Relaxed surfaces of Ac2O2Se (Pnma)

Miller indices refer to the conventional cell with roughly a = 9.8 Å, b = 4.2 Å, c = 10.9 Å. A slab's termination, or an adsorbate's site, needn't be the most stable one. Unless it was free, the lattice is the bulk crystal's, which may come from another functional.

A (001) slab (8 Ac, 8 O and 4 Se atoms), relaxed in r2SCAN+rVV10:
20
Lattice="4.1687 0 0 0 10.0194 0 0 0 24.9417" pbc="T T F"
Se 1.042 2.666 7.905
Ac 3.126 4.957 8.244
O 3.126 9.422 8.894
O 1.042 6.018 8.978
Ac 1.042 8.468 9.462
Ac 3.126 1.533 10.04
O 3.126 4.204 10.413
O 1.042 0.462 10.956
Ac 1.042 4.914 11.574
Se 3.126 7.453 11.784
Se 3.126 2.444 13.158
Ac 1.042 9.924 13.368
O 1.042 5.472 13.985
O 3.126 9.213 14.528
Ac 3.126 6.543 14.902
Ac 1.042 3.458 15.479
O 1.042 1.009 15.964
O 3.126 4.412 16.048
Ac 3.126 9.966 16.698
Se 1.042 7.676 17.036

A (102) slab (24 Ac, 24 O and 12 Se atoms), relaxed in r2SCAN+rVV10 with the first 28 atoms held:
60
Lattice="4.1687 0 0 0 22.6992 0 0 0 30.8951" pbc="T T F"
O 3.126 13.294 12.169
Ac 1.042 19.879 12.165
Se 1.042 5.644 12.607
Se 3.126 16.927 12.571
Se 1.042 10.781 13.617
Se 3.126 22.064 13.582
Ac 3.126 7.829 14.023
O 1.042 14.414 14.019
Ac 3.126 3.719 14.162
O 1.042 2.393 14.32
Ac 3.126 13.177 14.638
O 1.042 19.231 14.67
Ac 1.042 16.712 15.037
O 1.042 8.007 15.396
O 3.126 5.847 15.5
Ac 3.126 19.841 15.858
O 3.126 17.322 16.225
Ac 1.042 0.677 16.257
O 3.126 11.462 16.575
Ac 1.042 10.135 16.733
Ac 1.042 6.025 16.872
O 3.126 22.139 16.876
Se 3.126 3.073 17.278
Se 1.042 14.489 17.313
Se 3.126 8.21 18.288
Se 1.042 19.626 18.324
O 1.042 0.56 18.726
Ac 3.126 16.674 18.73
Se 1.042 19.608 8.045
Se 1.042 1.891 8.924
Ac 3.126 21.638 9.335
O 1.042 5.526 9.379
Ac 3.126 17.633 9.415
Ac 3.126 4.11 9.806
O 1.042 16.324 9.819
O 1.042 10.243 10.142
Ac 1.042 7.715 10.347
O 1.042 21.844 10.747
O 3.126 19.671 10.835
Ac 3.126 10.893 11.166
O 3.126 8.375 11.43
Ac 1.042 14.675 11.637
O 3.126 2.683 11.848
Ac 1.042 1.289 11.988
Ac 3.126 12.565 18.907
O 1.042 11.171 19.047
Ac 3.126 21.878 19.258
O 1.042 5.479 19.465
Ac 1.042 2.961 19.729
O 3.126 14.709 20.148
O 1.042 16.882 20.06
Ac 3.126 6.139 20.548
O 3.126 3.611 20.753
Ac 1.042 9.744 21.089
O 3.126 20.23 21.076
O 3.126 8.328 21.516
Ac 1.042 18.92 21.48
Ac 1.042 14.916 21.56
Se 3.126 11.963 21.971
Se 3.126 16.945 22.85

A (012) slab (32 Ac, 32 O and 16 Se atoms), relaxed in r2SCAN+rVV10:
80
Lattice="10.0194 0 0 0 13.5356 0 0 0 29.8731" pbc="T T F"
Se 7.248 11.377 7.965
Ac 8.49 8.535 8.185
O 6.174 7.914 8.405
Ac 5.15 5.948 9.21
O 0.341 9.584 9.237
O 9.429 6.813 9.42
Se 7.376 3.457 9.518
Ac 5.149 9.843 9.596
Ac 6.607 0.403 9.725
O 8.948 0.238 9.906
Ac 1.487 7.721 10.28
O 4.049 7.742 10.334
Se 2.473 4.5 10.367
Ac 9.76 11.585 10.568
O 4.743 1.371 10.943
O 5.483 11.937 10.942
Ac 0.033 1.983 11.018
Ac 8.455 5.798 11.35
Se 7.487 8.915 11.32
O 5.93 5.736 11.385
O 1.011 13.373 11.809
Ac 3.5 13.207 11.933
Se 2.515 10.138 12.06
Ac 5.132 3.413 12.211
O 0.481 7.032 12.358
O 9.539 3.898 12.58
Se 7.613 0.85 12.846
Ac 4.862 7.431 12.804
O 9.115 11.213 12.932
Ac 6.602 11.346 13.106
Ac 1.591 5.101 13.463
O 4.073 5.255 13.656
Se 2.558 2.023 13.791
Ac 9.901 9.032 13.908
O 4.563 12.531 14.026
O 5.496 9.442 14.283
Ac 0.184 12.955 14.268
Se 7.478 6.335 14.491
O 5.944 3.084 14.615
Ac 8.445 3.258 14.692
Ac 3.435 10.626 15.181
O 0.935 10.8 15.258
Se 2.469 7.549 15.382
Ac 5.194 0.929 15.605
O 0.486 4.442 15.59
O 9.573 1.353 15.847
Ac 4.891 4.853 15.965
Se 7.568 11.861 16.082
O 9.083 8.629 16.217
Ac 6.6 8.783 16.41
Ac 1.592 2.538 16.767
O 4.106 2.671 16.941
Se 2.603 13.035 17.027
Ac 9.871 6.453 17.069
O 4.53 9.986 17.293
O 5.491 6.852 17.515
Ac 0.123 10.471 17.662
Se 7.525 3.746 17.813
Ac 8.509 0.677 17.94
O 6.021 0.511 18.064
O 0.92 8.148 18.488
Ac 3.446 8.086 18.523
Se 2.477 4.969 18.553
O 0.474 1.947 18.931
Ac 5.043 11.901 18.855
O 9.753 12.514 18.93
Ac 4.75 2.299 19.305
O 9.058 6.142 19.539
Se 7.483 9.384 19.506
Ac 6.497 6.163 19.593
O 3.938 0.111 19.967
Ac 1.598 13.481 20.148
Ac 0.139 4.041 20.277
Se 2.366 10.427 20.355
O 4.419 7.071 20.453
O 5.351 4.3 20.636
Ac 0.14 7.936 20.663
O 1.165 5.97 21.469
Ac 3.48 5.349 21.688
Se 2.238 2.507 21.908

A (201) slab (24 Ac, 24 O and 12 Se atoms), relaxed in r2SCAN+rVV10 with the first 26 atoms held:
60
Lattice="4.1687 0 0 0 23.5626 0 0 0 29.3323" pbc="T T F"
O 1.042 9.545 12.087
Ac 3.126 22.439 12.277
O 3.126 5.65 12.364
Se 3.126 12.425 12.434
O 3.126 15.711 12.672
Ac 3.126 18.183 12.678
Ac 1.042 15.031 13.878
O 1.042 17.503 13.884
Se 1.042 20.789 14.122
O 1.042 4.001 14.192
Ac 1.042 10.775 14.279
O 3.126 0.106 14.469
Ac 1.042 1.468 14.715
Se 1.042 7.631 14.769
Ac 3.126 5.158 14.861
O 1.042 13.011 15.495
O 3.126 10.551 15.596
Ac 1.042 18.405 16.23
Se 3.126 15.932 16.321
Ac 3.126 22.095 16.375
O 1.042 23.457 16.622
Ac 3.126 12.788 16.811
O 3.126 19.561 16.898
Se 3.126 2.773 16.968
O 3.126 6.06 17.207
Ac 3.126 8.532 17.213
O 3.126 2.006 8.207
Se 3.126 22.163 8.191
Ac 3.126 4.247 8.492
Ac 1.042 1.002 9.151
O 1.042 3.535 9.407
Se 1.042 6.752 9.477
Ac 1.042 20.466 9.766
O 3.126 10.074 9.935
O 1.042 13.719 9.856
Ac 1.042 11.189 10.221
Ac 3.126 14.853 10.315
Se 1.042 17.332 10.329
O 1.042 22.568 11.046
O 3.126 20.197 11.164
Ac 3.126 8.212 11.466
Ac 1.042 4.505 11.736
Se 3.126 2.031 11.811
Ac 1.042 5.431 18.365
O 1.042 7.93 18.51
Se 1.042 11.23 18.679
Ac 1.042 1.086 18.825
O 3.126 14.11 19.011
O 1.042 17.852 19.039
Ac 1.042 15.279 19.116
Se 1.042 21.448 19.24
Ac 3.126 19.234 19.279
O 3.126 1.287 20.106
O 1.042 3.422 20.114
Se 3.126 6.316 20.841
Ac 1.042 8.811 20.767
Ac 3.126 12.492 20.856
O 1.042 13.805 21.053
Ac 3.126 3.264 21.216
O 3.126 10.019 21.277
